Relaxed structures from a DFT study of these cases:
- a 2-atom Ru cluster on bare monoclinic ZrO2(-111)
- a single Ru adatom on bare monoclinic ZrO2(-111)
- a 3-atom Ru cluster on bare monoclinic ZrO2(-111)
- a 4-atom Ru cluster on bare monoclinic ZrO2(-111)
- a 5-atom Ru cluster on bare monoclinic ZrO2(-111)
- a 6-atom Ru cluster on bare monoclinic ZrO2(-111)

They can include metastable forms and reference structures, such as a clean host or a free molecule. Learned potentials proposed many of the starting structures, and made any amorphous part.

A slab (O72RuZr36), relaxed in r2SCAN+rVV10 with the first 36 atoms held:
109
Lattice="11.9703 0 0 -4.9808 11.1149 0 0 0 27.3" pbc="T T F"
O 8.003 3.232 2
O 2.352 6.937 2
O -3.298 10.642 2
O 10.682 0.442 2.446
O 5.032 4.147 2.446
O -0.619 7.852 2.446
O 4.436 0.532 2.537
O -1.214 4.237 2.537
O 5.106 7.942 2.537
O 8.232 0.659 2.926
Zr 9.528 2.347 2.899
O 2.582 4.364 2.926
Zr 3.877 6.052 2.899
O -3.069 8.069 2.926
Zr -1.773 9.757 2.899
O 1.8 2.027 3.142
O 8.12 5.732 3.142
O 2.47 9.437 3.142
Zr 3.832 2.599 3.155
Zr -1.819 6.304 3.155
Zr 4.501 10.009 3.155
Zr 6.307 0.128 3.431
Zr 0.589 0.353 3.428
Zr 0.657 3.833 3.431
Zr 6.909 4.058 3.428
Zr 6.976 7.538 3.431
Zr 1.258 7.762 3.428
O 5.876 2.143 3.948
O 0.226 5.848 3.948
O 6.546 9.553 3.948
O -0.562 2.257 4.149
O 5.758 5.962 4.149
O 0.108 9.667 4.149
O 8.593 3.098 4.498
O 2.943 6.803 4.498
O -2.708 10.508 4.498
O 3.784 2.995 5.121
O -1.861 6.697 5.134
O 4.448 10.384 5.145
O 6.704 0.211 5.51
O 1.045 3.927 5.509
O 7.37 7.635 5.508
O 0.238 0.305 5.741
O 6.561 4.016 5.745
O 0.918 7.734 5.734
Zr -0.104 5.779 6.045
O 4.24 0.464 6.116
Zr 5.542 2.071 6.061
Zr 6.211 9.486 6.051
O -1.403 4.186 6.167
O 4.916 7.885 6.155
Zr -0.278 2.304 6.287
Zr 6.044 6.006 6.298
Zr 0.394 9.725 6.288
Zr 8.614 3.602 6.505
Zr 2.973 7.337 6.51
Zr -2.677 11.036 6.513
O 9.752 1.728 6.622
Zr 2.808 3.829 6.744
O 4.116 5.434 6.672
Zr -2.842 7.558 6.743
O -1.541 9.145 6.654
Zr 8.449 0.143 6.773
O 8.123 5.614 7.041
O 1.766 1.901 7.056
O 2.436 9.321 7.094
O 7.312 1.974 7.282
O 1.66 5.718 7.272
O -4.002 9.39 7.3
O 4.46 2.811 7.634
O -1.09 6.631 7.666
O 5.231 10.327 7.693
O -0.226 2.867 8.302
O 6.154 6.678 8.298
O 0.462 10.408 8.3
O 8.979 3.693 8.641
O 3.319 7.392 8.643
O -2.395 11.068 8.637
O 8.137 0.092 8.896
O 2.435 3.802 8.858
O -3.152 7.481 8.873
O 6.425 3.968 9.027
Zr 1.448 1.854 9.345
Zr 7.87 5.538 9.264
Zr 2.032 5.821 9.348
Zr 7.742 2.141 9.411
Zr 2.138 9.322 9.371
Zr -3.607 9.492 9.374
O 0.903 7.654 9.548
O 0.229 0.169 9.619
Zr 4.457 3.362 9.639
Zr -1.104 7.044 9.638
Zr 5.203 10.732 9.67
Zr -1.148 3.575 9.925
O 0.15 5.309 9.948
Zr 5.126 7.255 9.877
Zr -0.515 11 9.924
O 6.492 8.909 10.024
O 9.67 1.674 10.225
O 5.888 1.793 10.226
O 3.326 1.727 10.31
O -2.288 5.497 10.346
O 3.856 5.47 10.273
O -1.7 9.145 10.255
O 4.003 9.168 10.358
O 0.387 2.677 10.795
O 6.596 6.046 10.843
O 1.024 10.126 10.799
Ru 6.492 3.989 11.03

A slab (O72RuZr36), relaxed in r2SCAN+rVV10 with the first 36 atoms held:
109
Lattice="11.9703 0 0 -4.9808 11.1149 0 0 0 27.3" pbc="T T F"
O 8.003 3.232 2
O 2.352 6.937 2
O -3.298 10.642 2
O 10.682 0.442 2.446
O 5.032 4.147 2.446
O -0.619 7.852 2.446
O 4.436 0.532 2.537
O -1.214 4.237 2.537
O 5.106 7.942 2.537
O 8.232 0.659 2.926
Zr 9.528 2.347 2.899
O 2.582 4.364 2.926
Zr 3.877 6.052 2.899
O -3.069 8.069 2.926
Zr -1.773 9.757 2.899
O 1.8 2.027 3.142
O 8.12 5.732 3.142
O 2.47 9.437 3.142
Zr 3.832 2.599 3.155
Zr -1.819 6.304 3.155
Zr 4.501 10.009 3.155
Zr 6.307 0.128 3.431
Zr 0.589 0.353 3.428
Zr 0.657 3.833 3.431
Zr 6.909 4.058 3.428
Zr 6.976 7.538 3.431
Zr 1.258 7.762 3.428
O 5.876 2.143 3.948
O 0.226 5.848 3.948
O 6.546 9.553 3.948
O -0.562 2.257 4.149
O 5.758 5.962 4.149
O 0.108 9.667 4.149
O 8.593 3.098 4.498
O 2.943 6.803 4.498
O -2.708 10.508 4.498
O 3.789 2.99 5.134
O -1.873 6.677 5.145
O 4.454 10.404 5.121
O 6.696 0.221 5.508
O 1.05 3.93 5.506
O 7.373 7.62 5.51
O 0.241 0.311 5.744
O 6.568 4.029 5.733
O 0.908 7.714 5.74
Zr 5.547 2.074 6.043
Zr -0.111 5.78 6.049
O 4.91 7.873 6.119
Zr 6.212 9.481 6.06
O 4.249 0.481 6.17
O -1.404 4.179 6.155
Zr -0.276 2.301 6.297
Zr 6.043 6.021 6.288
Zr 0.391 9.714 6.286
Zr 8.623 3.631 6.51
Zr 2.973 7.329 6.511
Zr -2.687 11.01 6.506
O -1.551 9.138 6.62
Zr 8.459 0.122 6.746
O 9.766 1.73 6.671
Zr 2.808 3.852 6.744
O 4.107 5.441 6.651
Zr -2.852 7.553 6.775
O 1.803 1.91 7.041
O 8.084 5.617 7.097
O 2.437 9.311 7.055
O 7.31 2.013 7.273
O 1.644 5.683 7.3
O -3.99 9.383 7.283
O 5.13 10.221 7.633
O 4.562 2.93 7.665
O -1.09 6.623 7.693
O -0.164 2.976 8.297
O 6.102 6.69 8.306
O 0.442 10.265 8.303
O 8.964 3.686 8.642
O 3.248 7.359 8.632
O -2.319 11.103 8.64
O 8.086 0.094 8.857
O 2.502 3.777 8.874
O -3.166 7.502 8.897
O 0.104 0.27 9.019
Zr 1.547 1.835 9.264
Zr 7.684 2.116 9.347
Zr 2.117 9.261 9.341
Zr 7.785 5.616 9.372
Zr 2.036 5.787 9.372
Zr -3.557 9.553 9.413
Zr 4.548 3.33 9.637
O 6.554 3.945 9.567
O 0.897 7.578 9.623
Zr 5.128 10.77 9.637
Zr -1.121 7.025 9.67
O 5.796 1.596 9.932
Zr -1.191 3.546 9.879
Zr 5.12 7.274 9.931
Zr -0.479 10.98 9.925
O 0.166 5.205 10.021
O -1.631 9.083 10.227
O 3.362 1.792 10.35
O 9.507 1.761 10.272
O 3.948 5.448 10.259
O 4.003 9.127 10.303
O 6.573 9.232 10.254
O -2.32 5.462 10.358
O 0.275 2.35 10.842
O 6.674 6.428 10.801
O 1.06 10.089 10.794
Ru 0.176 0.282 11.02

A slab (O72RuZr36, net moment 2 μB), relaxed in r2SCAN+rVV10 with the first 36 atoms held:
109
Lattice="11.9703 0 0 -4.9808 11.1149 0 0 0 27.3" pbc="T T F"
O 8.003 3.232 2
O 2.352 6.937 2
O -3.298 10.642 2
O 10.682 0.442 2.446
O 5.032 4.147 2.446
O -0.619 7.852 2.446
O 4.436 0.532 2.537
O -1.214 4.237 2.537
O 5.106 7.942 2.537
O 8.232 0.659 2.926
Zr 9.528 2.347 2.899
O 2.582 4.364 2.926
Zr 3.877 6.052 2.899
O -3.069 8.069 2.926
Zr -1.773 9.757 2.899
O 1.8 2.027 3.142
O 8.12 5.732 3.142
O 2.47 9.437 3.142
Zr 3.832 2.599 3.155
Zr -1.819 6.304 3.155
Zr 4.501 10.009 3.155
Zr 6.307 0.128 3.431
Zr 0.589 0.353 3.428
Zr 0.657 3.833 3.431
Zr 6.909 4.058 3.428
Zr 6.976 7.538 3.431
Zr 1.258 7.762 3.428
O 5.876 2.143 3.948
O 0.226 5.848 3.948
O 6.546 9.553 3.948
O -0.562 2.257 4.149
O 5.758 5.962 4.149
O 0.108 9.667 4.149
O 8.593 3.098 4.498
O 2.943 6.803 4.498
O -2.708 10.508 4.498
O 3.772 2.971 5.133
O -1.865 6.671 5.138
O 4.443 10.393 5.138
O 6.7 0.205 5.508
O 1.04 3.921 5.505
O 7.368 7.612 5.512
O 0.25 0.311 5.73
O 6.558 4.01 5.738
O 0.923 7.727 5.747
Zr -0.111 5.768 6.048
Zr 6.2 9.487 6.041
Zr 5.554 2.064 6.058
O 4.251 0.471 6.177
O -1.417 4.185 6.205
O 4.921 7.881 6.173
Zr -0.275 2.297 6.277
Zr 6.041 5.994 6.291
Zr 0.404 9.712 6.293
Zr 8.595 3.577 6.533
Zr 2.972 7.334 6.517
Zr -2.675 11.018 6.502
O 9.76 1.734 6.628
O 4.089 5.436 6.618
O -1.548 9.127 6.632
Zr 2.799 3.841 6.746
Zr -2.851 7.533 6.743
Zr 8.453 0.157 6.797
O 1.791 1.883 7.075
O 8.103 5.574 7.09
O 2.459 9.334 7.105
O 7.289 1.972 7.278
O 1.644 5.692 7.29
O -3.996 9.396 7.272
O 5.229 10.331 7.648
O 4.523 2.936 7.66
O -1.083 6.618 7.683
O -0.151 2.93 8.253
O 6.081 6.546 8.308
O 0.436 10.283 8.304
O 3.279 7.351 8.634
O -2.374 11.07 8.648
O 8.908 3.59 8.737
O -3.183 7.487 8.829
O 8.216 0.131 8.945
O 2.445 3.782 8.871
Zr 1.426 1.82 9.322
Zr -3.602 9.469 9.344
Zr 7.738 5.56 9.373
Zr 2.05 5.812 9.36
Zr 2.119 9.304 9.386
O 0.25 0.136 9.53
Zr 7.588 2.094 9.575
Zr 4.454 3.326 9.637
O 6.466 3.919 9.585
Zr -1.124 7.104 9.642
O 0.902 7.644 9.559
Zr -1.182 3.794 9.748
Zr 5.236 10.593 9.664
O 5.643 1.574 9.858
Zr 5.12 7.227 9.925
O 6.476 8.914 9.93
Zr -0.534 10.987 9.901
O 0.183 5.339 10.044
O 3.897 5.399 10.279
O -2.328 5.563 10.301
O -1.735 9.088 10.263
O 3.217 1.78 10.374
O 3.986 9.086 10.373
O 0.125 2.499 10.81
O 6.663 6.352 10.814
O 0.997 10.104 10.798
Ru 10.239 1.786 11.299
O 8.36 1.806 11.366

A slab (O72RuZr36), relaxed in PBEsol with the first 36 atoms held:
109
Lattice="11.9703 0 0 -4.9808 11.1149 0 0 0 27.3" pbc="T T F"
O 8.003 3.232 2
O 2.352 6.937 2
O -3.298 10.642 2
O 10.682 0.442 2.446
O 5.032 4.147 2.446
O -0.619 7.852 2.446
O 4.436 0.532 2.537
O -1.214 4.237 2.537
O 5.106 7.942 2.537
O 8.232 0.659 2.926
Zr 9.528 2.347 2.899
O 2.582 4.364 2.926
Zr 3.877 6.052 2.899
O -3.069 8.069 2.926
Zr -1.773 9.757 2.899
O 1.8 2.027 3.142
O 8.12 5.732 3.142
O 2.47 9.437 3.142
Zr 3.832 2.599 3.155
Zr -1.819 6.304 3.155
Zr 4.501 10.009 3.155
Zr 6.307 0.128 3.431
Zr 0.589 0.353 3.428
Zr 0.657 3.833 3.431
Zr 6.909 4.058 3.428
Zr 6.976 7.538 3.431
Zr 1.258 7.762 3.428
O 5.876 2.143 3.948
O 0.226 5.848 3.948
O 6.546 9.553 3.948
O -0.562 2.257 4.149
O 5.758 5.962 4.149
O 0.108 9.667 4.149
O 8.593 3.098 4.498
O 2.943 6.803 4.498
O -2.708 10.508 4.498
O 3.78 2.982 5.117
O -1.863 6.682 5.129
O 4.44 10.374 5.139
O 6.696 0.208 5.505
O 1.043 3.923 5.503
O 7.362 7.633 5.499
O 0.239 0.3 5.731
O 6.561 4.013 5.734
O 0.919 7.73 5.725
Zr 5.539 2.064 6.047
Zr -0.106 5.766 6.03
Zr 6.197 9.477 6.034
O 4.237 0.459 6.128
O -1.402 4.181 6.17
O 4.91 7.881 6.155
Zr -0.276 2.301 6.275
Zr 6.044 6.003 6.286
Zr 0.391 9.722 6.278
Zr 8.607 3.596 6.5
Zr 2.963 7.332 6.504
Zr -2.687 11.026 6.501
O 9.75 1.725 6.603
O -1.552 9.141 6.626
Zr 2.813 3.826 6.744
O 4.112 5.434 6.654
Zr -2.844 7.556 6.733
Zr 8.446 0.147 6.771
O 1.768 1.895 7.045
O 8.121 5.614 7.023
O 2.424 9.322 7.092
O 7.311 1.969 7.269
O 1.661 5.71 7.262
O -4.016 9.376 7.282
O 4.468 2.823 7.614
O -1.085 6.638 7.644
O 5.221 10.335 7.672
O -0.222 2.845 8.285
O 6.152 6.676 8.278
O 0.423 10.358 8.298
O 8.991 3.692 8.619
O 3.303 7.387 8.632
O -2.433 11.041 8.615
O 8.121 0.092 8.885
O 2.44 3.786 8.851
O -3.146 7.478 8.855
O 6.428 3.974 8.971
Zr 7.868 5.54 9.238
Zr 1.452 1.837 9.316
Zr 2.041 5.813 9.33
Zr -3.643 9.48 9.343
Zr 7.752 2.155 9.4
Zr 2.126 9.316 9.357
O 0.216 0.162 9.606
Zr 4.478 3.349 9.618
Zr -1.097 7.009 9.608
O 0.905 7.637 9.583
Zr 5.186 10.728 9.643
Zr -1.145 3.556 9.899
O 0.15 5.288 9.902
Zr 5.125 7.245 9.855
Zr -0.588 10.899 9.916
O 6.468 8.914 9.993
O 3.373 1.674 10.241
O 9.676 1.673 10.2
O 3.863 5.46 10.244
O -1.723 9.141 10.247
O -2.276 5.483 10.315
O 3.993 9.167 10.328
O 5.972 1.94 10.351
O 0.399 2.663 10.765
O 6.597 6.087 10.824
O 1.012 10.143 10.778
Ru 6.515 4.033 10.95

A slab (O72RuZr36), relaxed in rev-vdW-DF2 with the first 36 atoms held:
109
Lattice="11.9703 0 0 -4.9808 11.1149 0 0 0 27.3" pbc="T T F"
O 8.003 3.232 2
O 2.352 6.937 2
O -3.298 10.642 2
O 10.682 0.442 2.446
O 5.032 4.147 2.446
O -0.619 7.852 2.446
O 4.436 0.532 2.537
O -1.214 4.237 2.537
O 5.106 7.942 2.537
O 8.232 0.659 2.926
Zr 9.528 2.347 2.899
O 2.582 4.364 2.926
Zr 3.877 6.052 2.899
O -3.069 8.069 2.926
Zr -1.773 9.757 2.899
O 1.8 2.027 3.142
O 8.12 5.732 3.142
O 2.47 9.437 3.142
Zr 3.832 2.599 3.155
Zr -1.819 6.304 3.155
Zr 4.501 10.009 3.155
Zr 6.307 0.128 3.431
Zr 0.589 0.353 3.428
Zr 0.657 3.833 3.431
Zr 6.909 4.058 3.428
Zr 6.976 7.538 3.431
Zr 1.258 7.762 3.428
O 5.876 2.143 3.948
O 0.226 5.848 3.948
O 6.546 9.553 3.948
O -0.562 2.257 4.149
O 5.758 5.962 4.149
O 0.108 9.667 4.149
O 8.593 3.098 4.498
O 2.943 6.803 4.498
O -2.708 10.508 4.498
O 3.778 2.991 5.131
O -1.867 6.693 5.144
O 4.442 10.381 5.155
O 6.706 0.212 5.518
O 1.047 3.927 5.517
O 7.372 7.637 5.516
O 0.915 7.729 5.745
O 0.236 0.301 5.753
O 6.558 4.011 5.758
O 4.234 0.459 6.128
Zr 5.537 2.067 6.07
Zr -0.108 5.776 6.053
Zr 6.207 9.483 6.059
O -1.408 4.183 6.183
O 4.912 7.882 6.171
Zr -0.276 2.305 6.301
Zr 6.045 6.008 6.31
Zr 0.395 9.726 6.301
Zr 8.606 3.592 6.52
Zr 2.965 7.329 6.525
Zr -2.685 11.026 6.529
O 9.751 1.722 6.635
O 4.115 5.429 6.684
O -1.542 9.139 6.669
Zr 8.447 0.137 6.796
Zr 2.808 3.822 6.767
Zr -2.843 7.552 6.765
O 1.762 1.897 7.074
O 8.117 5.609 7.06
O 2.431 9.316 7.114
O 7.304 1.967 7.307
O 1.653 5.71 7.295
O -4.01 9.382 7.326
O 4.468 2.815 7.659
O -1.09 6.624 7.691
O 5.231 10.318 7.718
O -0.235 2.857 8.33
O 6.142 6.66 8.326
O 0.448 10.392 8.331
O 8.977 3.687 8.664
O 3.316 7.388 8.666
O -2.396 11.061 8.659
O 8.133 0.082 8.925
O 2.427 3.793 8.887
O -3.158 7.472 8.902
O 6.418 3.956 9.071
Zr 7.864 5.529 9.295
Zr 1.442 1.845 9.376
Zr 7.738 2.132 9.443
Zr 2.025 5.816 9.378
Zr 2.131 9.313 9.405
Zr -3.612 9.485 9.406
O 0.893 7.647 9.579
O 0.222 0.161 9.653
Zr 4.446 3.352 9.677
Zr -1.112 7.031 9.672
Zr 5.195 10.718 9.703
Zr 5.118 7.242 9.915
Zr -1.156 3.563 9.964
O 0.146 5.298 9.992
Zr -0.523 10.989 9.964
O 6.488 8.896 10.068
O 9.663 1.666 10.267
O 5.885 1.786 10.271
O 3.844 5.466 10.317
O -1.708 9.139 10.294
O 3.317 1.716 10.359
O -2.296 5.485 10.393
O 3.996 9.155 10.405
O 0.385 2.666 10.838
O 1.022 10.117 10.844
O 6.59 6.031 10.889
Ru 6.49 3.976 11.07

A slab (O72Ru2Zr36, net moment 2 μB), relaxed in r2SCAN+rVV10 with the first 36 atoms held:
110
Lattice="11.9703 0 0 -4.9808 11.1149 0 0 0 27.3" pbc="T T F"
O 8.003 3.232 2
O 2.352 6.937 2
O -3.298 10.642 2
O 10.682 0.442 2.446
O 5.032 4.147 2.446
O -0.619 7.852 2.446
O 4.436 0.532 2.537
O -1.214 4.237 2.537
O 5.106 7.942 2.537
O 8.232 0.659 2.926
Zr 9.528 2.347 2.899
O 2.582 4.364 2.926
Zr 3.877 6.052 2.899
O -3.069 8.069 2.926
Zr -1.773 9.757 2.899
O 1.8 2.027 3.142
O 8.12 5.732 3.142
O 2.47 9.437 3.142
Zr 3.832 2.599 3.155
Zr -1.819 6.304 3.155
Zr 4.501 10.009 3.155
Zr 6.307 0.128 3.431
Zr 0.589 0.353 3.428
Zr 0.657 3.833 3.431
Zr 6.909 4.058 3.428
Zr 6.976 7.538 3.431
Zr 1.258 7.762 3.428
O 5.876 2.143 3.948
O 0.226 5.848 3.948
O 6.546 9.553 3.948
O -0.562 2.257 4.149
O 5.758 5.962 4.149
O 0.108 9.667 4.149
O 8.593 3.098 4.498
O 2.943 6.803 4.498
O -2.708 10.508 4.498
O 3.775 2.964 5.139
O -1.881 6.669 5.129
O 4.449 10.362 5.139
O 6.698 0.211 5.507
O 1.041 3.901 5.513
O 7.365 7.628 5.509
O 0.25 0.311 5.733
O 6.562 4.006 5.738
O 0.911 7.725 5.734
Zr 5.538 2.07 6.046
Zr 6.218 9.475 6.047
Zr -0.109 5.783 6.068
O 4.25 0.475 6.182
O -1.392 4.166 6.227
O 4.925 7.886 6.205
Zr -0.276 2.293 6.294
Zr 6.048 6.003 6.288
Zr 0.388 9.705 6.291
Zr 8.616 3.604 6.508
Zr 2.964 7.297 6.508
Zr -2.681 11.033 6.512
O 9.725 1.719 6.573
O 4.104 5.43 6.618
O -1.556 9.152 6.629
Zr 8.458 0.131 6.743
Zr 2.797 3.843 6.762
Zr -2.838 7.533 6.764
O 1.77 1.906 7.102
O 8.094 5.595 7.071
O 2.456 9.297 7.069
O 7.285 1.962 7.3
O 1.667 5.691 7.252
O -3.997 9.408 7.296
O -1.141 6.635 7.633
O 4.569 2.925 7.676
O 5.257 10.376 7.672
O -0.312 2.682 8.35
O 6.086 6.532 8.307
O 0.463 10.286 8.314
O 8.881 3.608 8.631
O 3.301 7.4 8.674
O -2.379 11.082 8.652
O 8.132 0.039 8.86
O 2.477 3.758 8.867
O -3.204 7.472 8.885
O 0.796 7.606 9.321
Zr 2.201 9.24 9.305
Zr 1.438 1.883 9.403
Zr 7.658 2.042 9.374
Zr 7.73 5.531 9.358
Zr 2.126 5.782 9.419
Zr -3.617 9.509 9.372
O 0.044 5.189 9.605
Zr 4.52 3.291 9.656
O 6.547 3.839 9.658
Zr -1.222 6.981 9.687
Zr 5.213 10.725 9.653
O 0.257 0.209 9.778
Zr -1.288 3.507 9.899
Zr 5.162 7.265 9.921
O 6.441 8.971 9.868
Zr -0.54 10.933 9.892
O 5.785 1.474 9.976
O 4.077 5.329 10.166
O 9.538 1.673 10.3
O -2.391 5.373 10.349
O -1.793 9.145 10.286
O 3.31 1.74 10.374
O 4.02 9.211 10.377
O 6.688 6.38 10.808
O 0.943 9.832 10.846
O 0.38 2.861 10.856
Ru 0.824 7.673 11.32
Ru 0.687 5.31 11.504

A slab (O72Ru2Zr36, net moment 2 μB), relaxed in r2SCAN+rVV10 with the first 36 atoms held:
110
Lattice="11.9703 0 0 -4.9808 11.1149 0 0 0 27.3" pbc="T T F"
O 8.003 3.232 2
O 2.352 6.937 2
O -3.298 10.642 2
O 10.682 0.442 2.446
O 5.032 4.147 2.446
O -0.619 7.852 2.446
O 4.436 0.532 2.537
O -1.214 4.237 2.537
O 5.106 7.942 2.537
O 8.232 0.659 2.926
Zr 9.528 2.347 2.899
O 2.582 4.364 2.926
Zr 3.877 6.052 2.899
O -3.069 8.069 2.926
Zr -1.773 9.757 2.899
O 1.8 2.027 3.142
O 8.12 5.732 3.142
O 2.47 9.437 3.142
Zr 3.832 2.599 3.155
Zr -1.819 6.304 3.155
Zr 4.501 10.009 3.155
Zr 6.307 0.128 3.431
Zr 0.589 0.353 3.428
Zr 0.657 3.833 3.431
Zr 6.909 4.058 3.428
Zr 6.976 7.538 3.431
Zr 1.258 7.762 3.428
O 5.876 2.143 3.948
O 0.226 5.848 3.948
O 6.546 9.553 3.948
O -0.562 2.257 4.149
O 5.758 5.962 4.149
O 0.108 9.667 4.149
O 8.593 3.098 4.498
O 2.943 6.803 4.498
O -2.708 10.508 4.498
O 3.779 2.954 5.14
O -1.874 6.671 5.139
O 4.438 10.377 5.129
O 6.696 0.22 5.511
O 1.048 3.916 5.508
O 7.36 7.606 5.515
O 0.242 0.317 5.735
O 6.57 4.016 5.735
O 0.911 7.711 5.74
Zr 5.549 2.064 6.05
Zr -0.111 5.774 6.048
Zr 6.21 9.488 6.07
O 4.253 0.477 6.199
O -1.402 4.18 6.178
O 4.927 7.872 6.227
Zr -0.281 2.295 6.293
Zr 6.044 5.997 6.298
Zr 0.399 9.709 6.29
Zr 8.619 3.624 6.512
Zr 2.966 7.31 6.51
Zr -2.687 11.005 6.509
O 9.746 1.744 6.633
O 4.076 5.423 6.577
O -1.543 9.135 6.623
Zr 2.807 3.836 6.744
Zr 8.463 0.126 6.764
Zr -2.852 7.549 6.759
O 1.787 1.888 7.071
O 8.092 5.611 7.102
O 2.445 9.3 7.072
O -3.981 9.397 7.248
O 7.304 1.999 7.298
O 1.636 5.665 7.302
O 5.178 10.341 7.631
O 4.588 2.963 7.676
O -1.081 6.624 7.677
O -0.206 2.883 8.316
O 0.439 10.249 8.306
O 6.008 6.38 8.353
O 3.233 7.312 8.634
O 8.921 3.675 8.655
O -2.347 11.106 8.676
O 8.099 0.064 8.889
O 2.481 3.744 8.865
O -3.171 7.463 8.865
O 0.127 0.195 9.322
Zr 1.533 1.83 9.313
Zr 7.687 2.1 9.377
Zr 7.762 5.588 9.404
Zr 2.009 5.745 9.377
Zr 2.082 9.237 9.36
Zr -3.52 9.485 9.417
O 0.895 7.547 9.646
O 6.362 8.891 9.588
Zr 4.545 3.316 9.657
Zr -1.128 6.998 9.656
Zr 5.1 10.684 9.689
O 6.577 3.918 9.779
O 5.776 1.564 9.879
Zr -1.21 3.524 9.894
Zr 5.032 7.216 9.9
Zr -0.487 10.974 9.92
O 0.139 5.182 9.986
O -1.573 9.032 10.167
O 9.508 1.74 10.292
O 3.89 5.377 10.302
O 3.352 1.801 10.38
O -2.338 5.446 10.376
O 3.929 9.079 10.352
O 0.274 2.418 10.847
O 1.038 10.082 10.809
O 6.708 6.579 10.86
Ru 0.147 0.246 11.321
Ru 7.005 8.988 11.486

A slab (O72Ru2Zr36, net moment 2 μB), relaxed in PBEsol with the first 36 atoms held:
110
Lattice="11.9703 0 0 -4.9808 11.1149 0 0 0 27.3" pbc="T T F"
O 8.003 3.232 2
O 2.352 6.937 2
O -3.298 10.642 2
O 10.682 0.442 2.446
O 5.032 4.147 2.446
O -0.619 7.852 2.446
O 4.436 0.532 2.537
O -1.214 4.237 2.537
O 5.106 7.942 2.537
O 8.232 0.659 2.926
Zr 9.528 2.347 2.899
O 2.582 4.364 2.926
Zr 3.877 6.052 2.899
O -3.069 8.069 2.926
Zr -1.773 9.757 2.899
O 1.8 2.027 3.142
O 8.12 5.732 3.142
O 2.47 9.437 3.142
Zr 3.832 2.599 3.155
Zr -1.819 6.304 3.155
Zr 4.501 10.009 3.155
Zr 6.307 0.128 3.431
Zr 0.589 0.353 3.428
Zr 0.657 3.833 3.431
Zr 6.909 4.058 3.428
Zr 6.976 7.538 3.431
Zr 1.258 7.762 3.428
O 5.876 2.143 3.948
O 0.226 5.848 3.948
O 6.546 9.553 3.948
O -0.562 2.257 4.149
O 5.758 5.962 4.149
O 0.108 9.667 4.149
O 8.593 3.098 4.498
O 2.943 6.803 4.498
O -2.708 10.508 4.498
O 3.777 2.948 5.134
O -1.877 6.661 5.133
O 4.435 10.369 5.122
O 6.691 0.219 5.503
O 1.043 3.916 5.501
O 7.355 7.605 5.508
O 0.241 0.315 5.724
O 6.57 4.015 5.725
O 0.912 7.708 5.729
Zr 5.543 2.057 6.035
Zr -0.115 5.767 6.034
Zr 6.205 9.481 6.055
O 4.252 0.474 6.194
O -1.404 4.177 6.178
O 4.923 7.869 6.222
Zr -0.28 2.295 6.281
Zr 6.045 5.998 6.289
Zr 0.401 9.708 6.276
Zr 8.612 3.621 6.504
Zr 2.959 7.306 6.503
Zr -2.693 11.002 6.499
O 9.744 1.744 6.618
O 4.075 5.422 6.568
O -1.543 9.134 6.606
Zr 2.807 3.839 6.737
Zr -2.85 7.552 6.749
Zr 8.462 0.13 6.755
O 1.782 1.886 7.056
O 8.085 5.61 7.093
O 2.438 9.298 7.06
O -3.977 9.394 7.228
O 7.304 1.998 7.281
O 1.636 5.661 7.287
O 5.172 10.345 7.608
O 4.583 2.964 7.655
O -1.082 6.63 7.655
O -0.209 2.873 8.301
O 6.005 6.385 8.338
O 0.435 10.246 8.288
O 8.916 3.672 8.641
O 3.218 7.312 8.621
O -2.35 11.104 8.657
O 2.475 3.737 8.848
O -3.173 7.458 8.844
O 8.09 0.061 8.868
O 0.118 0.181 9.276
Zr 1.532 1.819 9.288
Zr 2.072 9.227 9.335
Zr 7.683 2.099 9.353
Zr 7.754 5.585 9.379
Zr 2.007 5.743 9.356
Zr -3.519 9.482 9.389
O 6.363 8.89 9.536
Zr 4.54 3.31 9.629
Zr -1.135 6.989 9.629
O 0.888 7.536 9.636
Zr 5.09 10.678 9.659
O 6.571 3.916 9.755
O 5.772 1.562 9.863
Zr -1.216 3.515 9.867
Zr 5.03 7.216 9.885
Zr -0.489 10.969 9.895
O 0.134 5.17 9.964
O -1.58 9.026 10.14
O 9.499 1.735 10.261
O 3.353 1.795 10.348
O -2.34 5.441 10.339
O 3.889 5.373 10.269
O 3.923 9.076 10.314
O 0.253 2.384 10.826
O 6.71 6.589 10.833
O 1.027 10.071 10.781
Ru 0.151 0.248 11.247
Ru 6.955 8.997 11.421
